Relaxed structures: Mg2YCP

In Mg2YCP, every Mg atom was replaced by Ca or Cd. Each began in the structure of Mg2YCP, and the atoms and the lattice relaxed within its symmetry.

Mg2YCP (P4mm), unstable to distortion according to a learned potential, relaxed in r2SCAN (VASP):
{"group": "P4mm", "cell": {"a": 4.125, "c": 5.379}, "sites": [["C", "1b", 0.5, 0.5, 0.5544], ["Mg", "2c", 0, 0.5, 0.4601], ["P", "1a", 0, 0, 0.1123], ["Y", "1b", 0.5, 0.5, 0.9784]]}

Mg2YCP (P4mm), unstable to distortion according to a learned potential, relaxed in PBEsol (Quantum ESPRESSO):
{"group": "P4mm", "cell": {"a": 4.154, "c": 5.138}, "sites": [["C", "1b", 0.5, 0.5, 0.5412], ["Mg", "2c", 0, 0.5, 0.4705], ["P", "1a", 0, 0, 0.0946], ["Y", "1b", 0.5, 0.5, 0.9885]]}

Ca2YCP (P4/mmm), unstable to distortion according to a learned potential, relaxed in PBEsol (Quantum ESPRESSO):
{"group": "P4/mmm", "cell": {"a": 4.757, "c": 4.767}, "sites": [["C", "1d", 0.5, 0.5, 0.5], ["Ca", "2e", 0, 0.5, 0.5], ["P", "1a", 0, 0, 0], ["Y", "1c", 0.5, 0.5, 0]]}

Cd2YCP (P4mm), unstable to distortion according to a learned potential, relaxed in PBEsol (Quantum ESPRESSO):
{"group": "P4mm", "cell": {"a": 4.16, "c": 5.596}, "sites": [["C", "1b", 0.5, 0.5, 0.5817], ["Cd", "2c", 0, 0.5, 0.4635], ["P", "1a", 0, 0, 0.0698], ["Y", "1b", 0.5, 0.5, 0.9867]]}

Cd2YCP (P4mm), held on the lattice of Mg2YCP, relaxed in r2SCAN (VASP):
{"group": "P4mm", "cell": {"a": 4.125, "c": 5.379}, "sites": [["C", "1b", 0.5, 0.5, 0.5753], ["Cd", "2c", 0, 0.5, 0.468], ["P", "1a", 0, 0, 0.0604], ["Y", "1b", 0.5, 0.5, 0.9934]]}

Cd2YCP (P4mm), held on the lattice of Mg2YCP, relaxed in PBEsol (Quantum ESPRESSO):
{"group": "P4mm", "cell": {"a": 4.154, "c": 5.137}, "sites": [["C", "1b", 0.5, 0.5, 0.5523], ["Cd", "2c", 0, 0.5, 0.4819], ["P", "1a", 0, 0, 0.047], ["Y", "1b", 0.5, 0.5, 0.0022]]}
